Relaxed point defects in Sn2ZnCdN4 (Pmn21)

Each is one defect in a periodic cell, named by the atoms that it adds and removes. Nearby atoms may have rearranged, and its site needn't be the most stable one. Unless it was free, the lattice is the bulk crystal's, which may come from another functional.

Sn in place of one N atom (Cd8N31Sn17Zn8, charge +5), loosely relaxed in r2SCAN:
64
Lattice="6.8467 6.0238 -5.611 6.8467 -6.0238 -5.611 -6.8467 6.0238 -5.611" pbc="T T T"
N 6.851 4.933 -14.786
Sn 8.535 4.015 -14.014
Sn 5.127 4.098 -13.963
Sn 1.546 2.037 -12.282
N 1.567 4.057 -12.108
N 10.252 1.194 -12.019
N 8.403 3.951 -11.968
N 3.4 7.161 -12.03
N 5.184 3.986 -11.904
N 1.562 9.972 -11.938
N 6.828 0.953 -11.729
N 3.263 1.189 -11.503
Sn 8.547 2.028 -11.225
Sn 5.18 2.063 -11.244
Zn 6.827 4.965 -11.237
Cd 3.351 5.075 -11.203
Sn 1.708 8.036 -11.232
Zn 0.011 11.044 -11.225
Sn 2.69 1.344 -9.471
N 6.785 -1.052 -9.24
N -1.786 2.107 -9.201
N 8.656 2.088 -9.162
N 6.769 4.736 -9.215
N 0.009 4.881 -9.208
N 1.806 8.136 -9.174
N 4.767 2.006 -9.101
N 10.344 -0.832 -9.004
N -1.784 8.167 -8.996
N 3.388 -0.786 -8.916
N 3.385 5.072 -8.92
Sn 8.585 -1.744 -8.557
Sn 5.162 -2.049 -8.465
Zn 10.282 1.116 -8.45
Cd -0.091 0.969 -8.379
Cd 6.878 1.022 -8.405
Sn -1.716 4.015 -8.437
Sn 5.062 3.969 -8.351
Sn 8.505 3.99 -8.381
Cd 0.038 7.008 -8.39
Zn 3.362 7.106 -8.424
Sn 1.668 4.166 -8.279
Zn 4.207 0.53 -7.595
N 5.223 -2.027 -6.401
N -1.562 3.943 -6.39
N 6.758 -5.113 -6.284
N 5.256 3.979 -6.317
N 1.612 3.953 -6.239
N 0.009 0.943 -6.098
N 6.801 0.964 -6.126
N 3.488 1.136 -5.935
Cd -3.409 4.95 -5.768
Sn 5.128 -3.975 -5.658
Sn -1.747 2.018 -5.681
Zn 6.834 -1.024 -5.649
Zn -0.052 5.018 -5.634
Cd 3.483 5.141 -5.64
Cd 3.354 -1.119 -5.488
Sn 1.669 2.019 -5.501
Sn 5.243 2.149 -5.427
N -1.941 2.117 -3.628
N 1.768 2.145 -3.316
N 3.385 -0.948 -3.232
Zn 3.484 1 -3.185
Cd -0.305 0.796 -3.012

Sn in place of one N atom (Cd8N31Sn17Zn8, charge -1), loosely relaxed in r2SCAN:
64
Lattice="6.8467 6.0238 -5.611 6.8467 -6.0238 -5.611 -6.8467 6.0238 -5.611" pbc="T T T"
N 6.829 4.721 -14.913
Sn 5.141 3.964 -13.996
Sn 8.517 3.963 -13.996
Zn 3.449 7.085 -14.003
N 3.362 1.085 -12.016
N 10.295 1.085 -12.017
N 1.598 4.048 -11.955
N 3.296 7.225 -11.978
N 1.569 9.952 -11.963
N 5.158 3.75 -11.943
N 8.501 3.752 -11.943
N 6.83 0.878 -11.732
Sn 1.724 2.103 -11.319
Sn 5.081 1.858 -11.199
Sn 8.577 1.86 -11.198
Zn -0.016 4.998 -11.185
Cd 3.49 5.117 -11.237
Sn 1.629 8.047 -11.182
Zn 6.829 4.423 -11.045
N -1.918 2.145 -9.268
N 1.881 2.146 -9.267
N 6.826 -1.132 -9.19
N -0.02 4.867 -9.154
N 5.001 2.015 -9.145
N 8.655 2.017 -9.146
N 6.828 4.789 -9.08
N -1.842 8.063 -9.131
N 1.803 8.063 -9.133
Cd -0.016 0.963 -8.972
N 3.427 5.072 -8.962
N 3.347 -0.92 -8.886
N 10.311 -0.921 -8.888
Sn 5.095 -1.94 -8.389
Sn 8.56 -1.937 -8.394
Cd 6.829 0.961 -8.383
Zn 3.359 1.062 -8.39
Sn 5.077 3.945 -8.398
Sn 8.58 3.945 -8.397
Sn -1.752 4.014 -8.41
Sn 1.712 4.015 -8.41
Cd -0.019 6.968 -8.389
Zn 3.401 7.037 -8.431
Sn -0.018 0.598 -6.41
N 3.516 1.203 -6.365
N 5.243 3.927 -6.353
N 5.215 -1.975 -6.341
N -1.712 4.083 -6.339
N 1.675 4.083 -6.339
N 6.829 -5.025 -6.142
N 6.83 0.921 -6.117
Sn 5.086 -3.921 -5.709
Zn 6.829 4.981 -5.72
Cd 3.32 -0.906 -5.624
Sn 5.185 2.023 -5.568
Sn -1.884 2.159 -5.56
Sn 1.845 2.159 -5.561
Zn -0.019 4.937 -5.625
Cd -3.553 5.077 -5.546
Cd 3.517 5.077 -5.547
N -1.897 2.156 -3.47
N 1.856 2.157 -3.471
N 3.382 -0.95 -3.35
Cd -0.021 0.968 -2.935
Zn 3.402 1.015 -2.819

Sn in place of one N atom (Cd8N31Sn17Zn8, charge +2, atomic moments summing to 0.7 μB), loosely relaxed in r2SCAN:
64
Lattice="6.8467 6.0238 -5.611 6.8467 -6.0238 -5.611 -6.8467 6.0238 -5.611" pbc="T T T"
N 6.859 4.869 -14.82
Sn 5.132 4.029 -13.998
Sn 8.583 4.015 -14.038
N 3.483 1.094 -12.179
N 1.589 3.988 -12.099
N 10.264 1.21 -11.993
N 8.437 3.967 -11.985
N 3.439 7.188 -12.009
N 5.223 3.979 -11.935
N 1.614 9.991 -11.943
N 6.823 0.986 -11.701
Sn 1.673 1.976 -11.663
Sn 5.085 2.027 -11.291
Sn 8.545 2.049 -11.22
Zn 0.039 4.999 -11.241
Zn 6.852 4.971 -11.24
Cd 3.368 5.078 -11.232
Sn 1.736 8.059 -11.225
N 6.825 -1.089 -9.172
N -1.782 2.105 -9.178
N 4.648 2.097 -9.19
N 8.662 2.077 -9.154
N 6.83 4.76 -9.221
N -0.007 4.971 -9.178
N 1.832 8.121 -9.165
Sn 2.315 1.912 -9.095
N -1.797 8.15 -9.133
N 3.53 -1.071 -8.961
N 10.33 -0.877 -8.944
N 3.449 5.224 -8.939
Sn 8.602 -1.942 -8.542
Sn 5.236 -2.137 -8.399
Cd 6.883 0.988 -8.418
Zn 10.277 1.083 -8.429
Sn -1.698 4.039 -8.419
Sn 8.563 3.998 -8.389
Sn 5.079 4.053 -8.409
Cd -0.001 7.076 -8.383
Zn 3.45 7.164 -8.415
Cd -0.206 0.844 -8.322
Sn 1.703 4.363 -8.203
Zn 4.043 0.507 -7.965
N -1.567 3.96 -6.368
N 5.263 3.963 -6.37
N 6.776 -5.125 -6.316
N 5.283 -2.063 -6.339
N 6.867 0.964 -6.158
N 3.516 1.129 -6.212
N 1.624 4.098 -6.157
N 0.03 0.957 -6.105
Sn 5.165 -4.001 -5.636
Cd 3.415 -1.047 -5.558
Sn -1.702 2.041 -5.637
Sn 1.736 2.078 -5.649
Zn -0.062 5.045 -5.569
Zn 6.86 5.008 -5.648
Cd -3.395 5.082 -5.641
Cd 3.532 5.154 -5.579
Sn 5.227 2.085 -5.549
N -1.787 2.035 -3.589
N 1.842 2.108 -3.581
N 3.415 -0.972 -3.336
Cd 0.016 0.881 -2.988
Zn 3.463 1.02 -2.96

Sn in place of one N atom (Cd8N31Sn17Zn8, charge +4, atomic moments summing to 0.7 μB), loosely relaxed in r2SCAN:
64
Lattice="6.8467 6.0238 -5.611 6.8467 -6.0238 -5.611 -6.8467 6.0238 -5.611" pbc="T T T"
N 6.839 4.902 -14.782
Sn 8.547 4.021 -14.011
Sn 5.119 4.08 -13.962
Sn 1.541 2.056 -12.3
N 1.571 4.075 -12.127
N 10.253 1.209 -12.003
N 8.41 3.958 -11.961
N 3.404 7.165 -12.021
N 5.18 3.988 -11.903
N 1.572 9.977 -11.933
N 6.819 0.968 -11.715
N 3.263 1.199 -11.539
Sn 8.543 2.035 -11.215
Sn 5.161 2.066 -11.229
Zn 6.825 4.963 -11.234
Cd 3.348 5.078 -11.174
Sn 1.709 8.04 -11.223
Zn 0.012 11.042 -11.218
Sn 2.575 1.321 -9.507
N 6.781 -1.044 -9.242
N -1.784 2.113 -9.183
N 8.654 2.081 -9.15
N 6.772 4.716 -9.212
N 0.009 4.919 -9.191
N 1.812 8.145 -9.168
N 4.727 2.009 -9.105
N 10.354 -0.828 -9.013
N -1.79 8.155 -9.005
N 3.442 -0.858 -8.906
N 3.402 5.128 -8.899
Sn 8.586 -1.732 -8.579
Sn 5.18 -2.065 -8.445
Cd -0.107 0.941 -8.364
Cd 6.856 1.028 -8.407
Zn 10.287 1.114 -8.441
Sn -1.694 4.034 -8.436
Sn 5.038 3.977 -8.359
Sn 8.512 3.985 -8.376
Sn 1.697 4.05 -8.354
Cd 0.052 7.003 -8.38
Zn 3.368 7.109 -8.416
Zn 4.151 0.566 -7.655
N 5.247 -2.043 -6.38
N -1.566 3.95 -6.385
N 6.763 -5.112 -6.286
N 5.26 3.977 -6.321
N 1.612 3.972 -6.244
N 0.009 0.944 -6.088
N 6.808 0.973 -6.131
N 3.481 1.138 -5.96
Sn -1.742 2.028 -5.671
Cd -3.402 4.957 -5.734
Cd 3.469 5.138 -5.666
Sn 5.134 -3.98 -5.638
Zn 6.84 -1.015 -5.627
Zn -0.033 5.021 -5.648
Cd 3.376 -1.109 -5.499
Sn 1.669 2.045 -5.517
Sn 5.238 2.141 -5.438
N -1.912 2.106 -3.621
N 1.772 2.149 -3.325
N 3.386 -0.952 -3.239
Zn 3.481 0.995 -3.161
Cd -0.292 0.779 -3.019

Sn in place of one Cd atom (Cd7N32Sn17Zn8, charge +2), loosely relaxed in r2SCAN:
64
Lattice="6.8467 6.0238 -5.611 6.8467 -6.0238 -5.611 -6.8467 6.0238 -5.611" pbc="T T T"
N 6.846 5.033 -14.728
Sn 5.098 4.006 -14.023
Sn 8.595 4.006 -14.023
N 3.428 1.15 -12
N 10.266 1.15 -12.001
N 1.596 3.935 -11.968
N 5.247 3.956 -11.973
N 8.446 3.956 -11.973
N 3.416 7.173 -12
N 1.592 9.979 -11.969
N 6.847 0.942 -11.754
Sn 1.711 2.01 -11.261
Zn 6.847 4.959 -11.251
Sn 5.146 2.024 -11.234
Sn 8.547 2.023 -11.233
Cd 3.414 5.065 -11.239
Sn 1.693 8.045 -11.242
N 6.846 -1.148 -9.189
N 4.987 2.089 -9.172
N 8.706 2.089 -9.171
N -0.001 4.859 -9.204
N 6.846 4.882 -9.218
N -1.806 8.125 -9.175
N 1.805 8.125 -9.175
N -1.709 1.996 -9.124
N 1.708 1.996 -9.123
N 3.433 -0.943 -8.955
N 10.259 -0.943 -8.955
N 3.404 5.068 -8.954
Sn -0.001 0.988 -8.464
Sn 5.139 -2.027 -8.43
Sn 8.553 -2.027 -8.43
Zn 3.457 1.016 -8.419
Cd 6.846 0.972 -8.449
Zn 10.235 1.016 -8.42
Sn -1.708 4.023 -8.407
Sn 1.707 4.024 -8.407
Sn 5.129 4.014 -8.428
Sn 8.564 4.013 -8.427
Cd -0.001 6.98 -8.43
Zn 3.408 7.064 -8.446
N 5.251 -2.089 -6.357
N 3.43 1.149 -6.389
N -1.588 3.946 -6.355
N 1.588 3.946 -6.355
N 5.255 3.956 -6.359
N 0.001 0.966 -6.342
N 6.846 0.933 -6.158
N 6.847 -5.092 -6.109
Sn 5.136 -4.013 -5.65
Zn 6.846 4.98 -5.656
Cd 3.431 -0.959 -5.628
Zn 6.846 -1.039 -5.641
Sn -1.734 2.03 -5.624
Sn 1.735 2.031 -5.623
Sn 5.153 2.021 -5.631
Zn 0 4.995 -5.617
Cd -3.423 5.063 -5.63
Cd 3.422 5.063 -5.63
N -1.817 2.056 -3.567
N 1.816 2.056 -3.566
N 3.441 -0.957 -3.343
Cd -0.001 0.946 -2.804
Zn 3.437 1.04 -2.834

Sn in place of one Zn atom (Cd8N32Sn17Zn7, charge +2), loosely relaxed in r2SCAN:
64
Lattice="6.8467 6.0238 -5.611 6.8467 -6.0238 -5.611 -6.8467 6.0238 -5.611" pbc="T T T"
N 6.849 4.875 -14.801
Sn 5.143 4.006 -14.026
Sn 8.555 4.005 -14.027
N 3.428 1.158 -11.995
N 10.271 1.158 -11.995
N 1.619 3.943 -11.962
N 5.259 3.939 -11.967
N 8.441 3.938 -11.968
N 3.43 7.172 -11.987
N 1.593 9.978 -11.967
N 6.85 0.934 -11.722
Sn 1.721 1.965 -11.196
Sn 5.143 2.023 -11.214
Sn 8.556 2.022 -11.214
Zn 6.85 4.976 -11.232
Cd 3.5 5.079 -11.214
Sn 1.752 8.083 -11.207
N 5.008 2.082 -9.153
N 8.69 2.082 -9.153
N 0.003 4.865 -9.165
N 6.849 4.876 -9.19
N -1.817 8.094 -9.154
N 1.821 8.093 -9.153
N 6.849 -1.143 -9.139
N -1.816 2.073 -9.144
N 1.82 2.073 -9.144
N 3.415 -0.939 -8.936
N 10.282 -0.939 -8.936
N 3.422 5.084 -8.938
Sn 5.108 -2.026 -8.466
Sn 8.59 -2.026 -8.466
Cd 6.849 0.997 -8.49
Cd 0.002 0.944 -8.404
Zn 3.43 1.036 -8.418
Zn 10.269 1.036 -8.418
Sn -1.757 3.98 -8.377
Sn 1.762 3.98 -8.376
Sn 5.14 4.011 -8.42
Sn 8.559 4.01 -8.42
Cd 0.002 7.025 -8.369
Zn 3.42 7.061 -8.425
N 5.232 -2.081 -6.352
N 3.423 1.148 -6.376
N 5.261 3.954 -6.356
N -1.586 3.948 -6.331
N 1.594 3.948 -6.33
N 6.849 -5.077 -6.139
N 0.003 0.929 -6.127
N 6.85 0.954 -6.142
Sn 5.131 -4.059 -5.585
Sn 6.848 -1.04 -5.623
Cd 3.351 -0.945 -5.602
Sn -1.692 2.009 -5.606
Sn 1.698 2.008 -5.605
Sn 5.1 2.058 -5.597
Zn 0.004 4.991 -5.597
Zn 6.85 4.984 -5.615
Cd -3.424 5.07 -5.619
Cd 3.43 5.071 -5.618
N -1.828 2.068 -3.541
N 1.833 2.067 -3.54
N 3.43 -0.94 -3.327
Cd 0.002 0.954 -2.814
Zn 3.432 1.037 -2.814

Zn in place of one Sn atom (Cd20N80Sn39Zn21, charge -2), relaxed in r2SCAN:
160
Lattice="-13.6935 0 0 -6.8467 -6.0238 11.2221 -6.8467 12.0477 5.611" pbc="T T T"
N -15.532 2.078 2.072
N -11.851 2.062 2.055
N -8.658 2.077 2.075
N -5.022 2.08 2.079
N -10.269 -0.947 2.298
N -3.427 -0.943 2.281
Cd -13.644 0.982 2.728
Cd -6.854 0.961 2.795
Zn -3.418 1.041 2.798
Zn -10.301 1.064 2.776
Sn -15.409 4.001 2.801
Sn -11.974 3.955 2.763
Sn -8.569 4.003 2.801
Sn -5.128 4.006 2.817
N -15.291 -2.076 4.876
N -12.096 -2.082 4.883
N -8.44 -2.084 4.876
N -5.253 -2.077 4.866
N -17.118 1.141 4.851
N -10.26 1.139 4.853
N -15.296 3.942 4.875
N -8.439 3.943 4.876
N -5.248 3.943 4.884
N -12.1 3.952 4.863
N -17.118 7.173 4.856
N -10.273 7.174 4.852
N -18.95 9.966 4.879
N -15.311 9.983 4.887
N -12.101 9.978 4.879
N -8.443 9.963 4.879
N -13.695 0.93 5.075
N -6.843 0.933 5.091
N -13.698 6.966 5.092
N -6.847 6.958 5.095
Cd -17.124 -0.971 5.626
Zn -13.692 -1.04 5.612
Cd -10.265 -0.964 5.612
Zn -6.845 -1.048 5.622
Sn -15.391 2.007 5.604
Sn -11.99 2.018 5.585
Sn -8.55 2.013 5.615
Sn -5.14 2.011 5.617
Zn -13.691 4.978 5.594
Zn -6.848 4.977 5.609
Cd -17.113 5.061 5.608
Cd -10.28 5.053 5.587
Sn -18.836 8.047 5.619
Sn -11.991 8.045 5.611
Sn -8.554 8.04 5.617
Sn -15.402 8.053 5.614
Zn -13.707 11.025 5.605
Cd -10.261 11.109 5.601
Zn -6.849 11.053 5.604
Cd -17.162 11.181 5.608
N -13.696 4.869 7.65
N -11.862 -3.952 7.688
N -8.659 -3.956 7.685
N -15.515 -3.945 7.675
N -5.011 -3.943 7.667
N -13.69 -1.155 7.66
N -6.844 -1.168 7.656
N -18.714 2.069 7.685
N -15.525 2.07 7.675
N -11.866 2.073 7.663
N -8.668 2.071 7.685
N -6.846 4.869 7.66
N -18.712 8.095 7.685
N -15.52 8.094 7.679
N -11.867 8.096 7.674
N -8.677 8.096 7.682
N -20.542 10.876 7.662
N -13.695 10.89 7.655
N -17.118 -0.953 7.889
N -10.269 -0.944 7.896
N -17.118 5.08 7.899
N -10.269 5.083 7.886
Sn -15.415 -2.019 8.435
Sn -11.972 -2.02 8.429
Sn -8.559 -2.026 8.434
Cd -6.846 0.932 8.422
Zn -17.117 1.019 8.417
Cd -13.692 0.957 8.406
Zn -10.274 1.036 8.41
Sn -18.822 3.997 8.427
Sn -15.411 3.996 8.42
Sn -11.974 3.998 8.408
Sn -8.568 4.001 8.422
Cd -20.542 6.985 8.416
Cd -13.694 6.982 8.41
Zn -17.116 7.064 8.421
Zn -10.271 7.063 8.415
Sn -18.82 10.03 8.426
Sn -15.416 10.026 8.422
Sn -11.976 10.024 8.419
Sn -8.566 10.03 8.425
Sn -18.824 -2.043 8.499
N -10.271 -4.856 10.47
N -17.137 -4.843 10.456
N -18.957 -2.097 10.519
N -15.278 -2.07 10.495
N -12.095 -2.066 10.494
N -8.46 -2.075 10.495
N -17.113 1.146 10.466
N -10.271 1.159 10.462
N -18.944 3.943 10.491
N -15.287 3.946 10.485
N -22.142 3.955 10.486
N -12.099 3.95 10.475
N -17.113 7.17 10.468
N -10.267 7.179 10.456
N -13.69 -5.07 10.714
N -6.829 -5.093 10.73
N -20.549 0.942 10.709
N -13.692 0.945 10.697
N -20.535 6.959 10.7
N -13.69 6.961 10.688
Zn -18.832 -4.006 11.241
Sn -15.455 -4.018 11.217
Sn -11.987 -4.001 11.232
Sn -8.492 -4.027 11.221
Zn -20.508 -1.077 11.21
Cd -17.165 -1.017 11.216
Zn -13.698 -1.04 11.222
Cd -10.261 -0.963 11.227
Sn -22.244 2.025 11.233
Sn -18.835 2.005 11.229
Sn -15.401 2.014 11.23
Sn -11.99 2.025 11.227
Zn -20.541 4.98 11.226
Zn -13.692 4.987 11.224
Cd -17.114 5.058 11.225
Cd -10.277 5.072 11.224
Sn -22.242 8.044 11.231
Sn -18.831 8.04 11.236
Sn -15.389 8.037 11.239
Sn -11.988 8.048 11.234
N -20.546 -1.14 13.273
N -13.688 -1.142 13.273
N -22.368 2.087 13.299
N -18.712 2.08 13.295
N -15.519 2.083 13.295
N -11.868 2.083 13.291
N -20.543 4.877 13.274
N -13.69 4.883 13.265
N -17.113 -0.934 13.516
N -10.275 -0.932 13.515
N -23.968 5.093 13.496
N -17.116 5.086 13.509
Zn -23.965 1.047 14.029
Cd -20.54 0.951 14.024
Zn -17.116 1.035 14.024
Cd -13.694 0.964 14.029
Sn -22.269 4.018 14.046
Sn -18.822 4.007 14.035
Sn -15.403 4.015 14.038
Sn -11.974 4.016 14.04
Zn -17.103 7.069 14.041
Cd -20.548 6.994 14.05
Cd -13.649 7.003 14.121
Zn -23.971 7.087 14.082
